Relaxed structures: Zr18Mo6PdRh11

A second Pd atom was put on Rh sites at different distances from the first, in Pd-doped Zr3MoRh2. All runs used one cell of 36 atoms, in which the atoms and the lattice relaxed.

Zr18Mo6PdRh11 (P-31m), relaxed in r2SCAN:
{"group": "P-31m", "cell": {"a": 8.074, "c": 11.386}, "sites": [["Mo", "6k", 0, 0.3326, 0.8295], ["Pd", "1a", 0, 0, 0], ["Rh", "1b", 0, 0, 0.5], ["Rh", "2c", "1/3", "2/3", 0], ["Rh", "2d", "1/3", "2/3", 0.5], ["Rh", "6k", 0, 0.3339, 0.3375], ["Zr", "2e", 0, 0, 0.2505], ["Zr", "4h", "1/3", "2/3", 0.2484], ["Zr", "6k", 0, 0.3335, 0.5848], ["Zr", "6k", 0, 0.3361, 0.0841]]}

Zr18Mo6PdRh11 (P-31m), relaxed in PBEsol:
{"group": "P-31m", "cell": {"a": 8.003, "c": 11.282}, "sites": [["Mo", "6k", 0, 0.3326, 0.8298], ["Pd", "1a", 0, 0, 0], ["Rh", "1b", 0, 0, 0.5], ["Rh", "2c", "1/3", "2/3", 0], ["Rh", "2d", "1/3", "2/3", 0.5], ["Rh", "6k", 0, 0.3338, 0.3369], ["Zr", "2e", 0, 0, 0.2504], ["Zr", "4h", "1/3", "2/3", 0.2484], ["Zr", "6k", 0, 0.3335, 0.5848], ["Zr", "6k", 0, 0.336, 0.084]]}

Zr18Mo6PdRh11 (P-31m), relaxed in r2SCAN+rVV10:
{"group": "P-31m", "cell": {"a": 8.049, "c": 11.351}, "sites": [["Mo", "6k", 0, 0.3326, 0.8295], ["Pd", "1a", 0, 0, 0], ["Rh", "1b", 0, 0, 0.5], ["Rh", "2c", "1/3", "2/3", 0], ["Rh", "2d", "1/3", "2/3", 0.5], ["Rh", "6k", 0, 0.3339, 0.3375], ["Zr", "2e", 0, 0, 0.2505], ["Zr", "4h", "1/3", "2/3", 0.2485], ["Zr", "6k", 0, 0.3335, 0.5847], ["Zr", "6k", 0, 0.3361, 0.084]]}

Zr9Mo3PdRh5 (P-31m), close pair, relaxed in r2SCAN:
{"group": "P-31m", "cell": {"a": 8.08, "c": 11.405}, "sites": [["Mo", "6k", 0, 0.3339, 0.8294], ["Pd", "2c", "1/3", "2/3", 0], ["Rh", "1a", 0, 0, 0], ["Rh", "1b", 0, 0, 0.5], ["Rh", "2d", "1/3", "2/3", 0.5], ["Rh", "6k", 0, 0.3329, 0.338], ["Zr", "2e", 0, 0, 0.2489], ["Zr", "4h", "1/3", "2/3", 0.2507], ["Zr", "6k", 0, 0.3303, 0.0851], ["Zr", "6k", 0, 0.3332, 0.5847]]}

Zr9Mo3PdRh5 (P-31m), close pair, relaxed in PBEsol:
{"group": "P-31m", "cell": {"a": 8.009, "c": 11.3}, "sites": [["Mo", "6k", 0, 0.3339, 0.8298], ["Pd", "2c", "1/3", "2/3", 0], ["Rh", "1a", 0, 0, 0], ["Rh", "1b", 0, 0, 0.5], ["Rh", "2d", "1/3", "2/3", 0.5], ["Rh", "6k", 0, 0.333, 0.3373], ["Zr", "2e", 0, 0, 0.2488], ["Zr", "4h", "1/3", "2/3", 0.2506], ["Zr", "6k", 0, 0.3304, 0.0849], ["Zr", "6k", 0, 0.3332, 0.5847]]}

Zr9Mo3PdRh5 (P-31m), middle pair, relaxed in r2SCAN:
{"group": "P-31m", "cell": {"a": 8.087, "c": 11.383}, "sites": [["Mo", "6k", 0, 0.3321, 0.8297], ["Pd", "1a", 0, 0, 0], ["Pd", "1b", 0, 0, 0.5], ["Rh", "2c", "1/3", "2/3", 0], ["Rh", "2d", "1/3", "2/3", 0.5], ["Rh", "6k", 0, 0.3348, 0.337], ["Zr", "2e", 0, 0, 0.2497], ["Zr", "4h", "1/3", "2/3", 0.2482], ["Zr", "6k", 0, 0.3354, 0.5855], ["Zr", "6k", 0, 0.3364, 0.084]]}

Zr9Mo3PdRh5 (P-31m), middle pair, relaxed in PBEsol:
{"group": "P-31m", "cell": {"a": 8.015, "c": 11.281}, "sites": [["Mo", "6k", 0, 0.3323, 0.8301], ["Pd", "1a", 0, 0, 0], ["Pd", "1b", 0, 0, 0.5], ["Rh", "2c", "1/3", "2/3", 0], ["Rh", "2d", "1/3", "2/3", 0.5], ["Rh", "6k", 0, 0.3343, 0.3365], ["Zr", "2e", 0, 0, 0.2495], ["Zr", "4h", "1/3", "2/3", 0.2481], ["Zr", "6k", 0, 0.3356, 0.5854], ["Zr", "6k", 0, 0.3363, 0.0839]]}

Zr9Mo3PdRh5 (P312), far pair, relaxed in r2SCAN:
{"group": "P312", "cell": {"a": 8.087, "c": 11.384}, "sites": [["Mo", "6l", 0.0005, 0.3331, 0.8297], ["Pd", "1a", 0, 0, 0], ["Pd", "1d", "1/3", "2/3", 0.5], ["Rh", "1b", 0, 0, 0.5], ["Rh", "1c", "1/3", "2/3", 0], ["Rh", "1e", "2/3", "1/3", 0], ["Rh", "1f", "2/3", "1/3", 0.5], ["Rh", "6l", 0.3339, 0.0009, 0.337], ["Zr", "2g", 0, 0, 0.2504], ["Zr", "2h", "1/3", "2/3", 0.2477], ["Zr", "2i", "2/3", "1/3", 0.2482], ["Zr", "6l", 0.3336, 0.0018, 0.5855], ["Zr", "6l", 0.3362, 0.0003, 0.0841]]}

Zr9Mo3PdRh5 (P312), far pair, relaxed in PBEsol:
{"group": "P312", "cell": {"a": 8.015, "c": 11.281}, "sites": [["Mo", "6l", 0.0004, 0.333, 0.8301], ["Pd", "1a", 0, 0, 0], ["Pd", "1d", "1/3", "2/3", 0.5], ["Rh", "1b", 0, 0, 0.5], ["Rh", "1c", "1/3", "2/3", 0], ["Rh", "1e", "2/3", "1/3", 0], ["Rh", "1f", "2/3", "1/3", 0.5], ["Rh", "6l", 0.3338, 0.0005, 0.3365], ["Zr", "2g", 0, 0, 0.2503], ["Zr", "2h", "1/3", "2/3", 0.2475], ["Zr", "2i", "2/3", "1/3", 0.2481], ["Zr", "6l", 0.3335, 0.0019, 0.5854], ["Zr", "6l", 0.336, 0.0003, 0.084]]}

Zr9Mo3PdRh5 (P312), far pair, relaxed in r2SCAN+rVV10:
{"group": "P312", "cell": {"a": 8.061, "c": 11.348}, "sites": [["Mo", "6l", 0.0005, 0.333, 0.8298], ["Pd", "1a", 0, 0, 0], ["Pd", "1d", "1/3", "2/3", 0.5], ["Rh", "1b", 0, 0, 0.5], ["Rh", "1c", "1/3", "2/3", 0], ["Rh", "1e", "2/3", "1/3", 0], ["Rh", "1f", "2/3", "1/3", 0.5], ["Rh", "6l", 0.3339, 0.0008, 0.337], ["Zr", "2g", 0, 0, 0.2504], ["Zr", "2h", "1/3", "2/3", 0.2477], ["Zr", "2i", "2/3", "1/3", 0.2483], ["Zr", "6l", 0.3335, 0.0017, 0.5854], ["Zr", "6l", 0.3361, 0.0003, 0.0841]]}
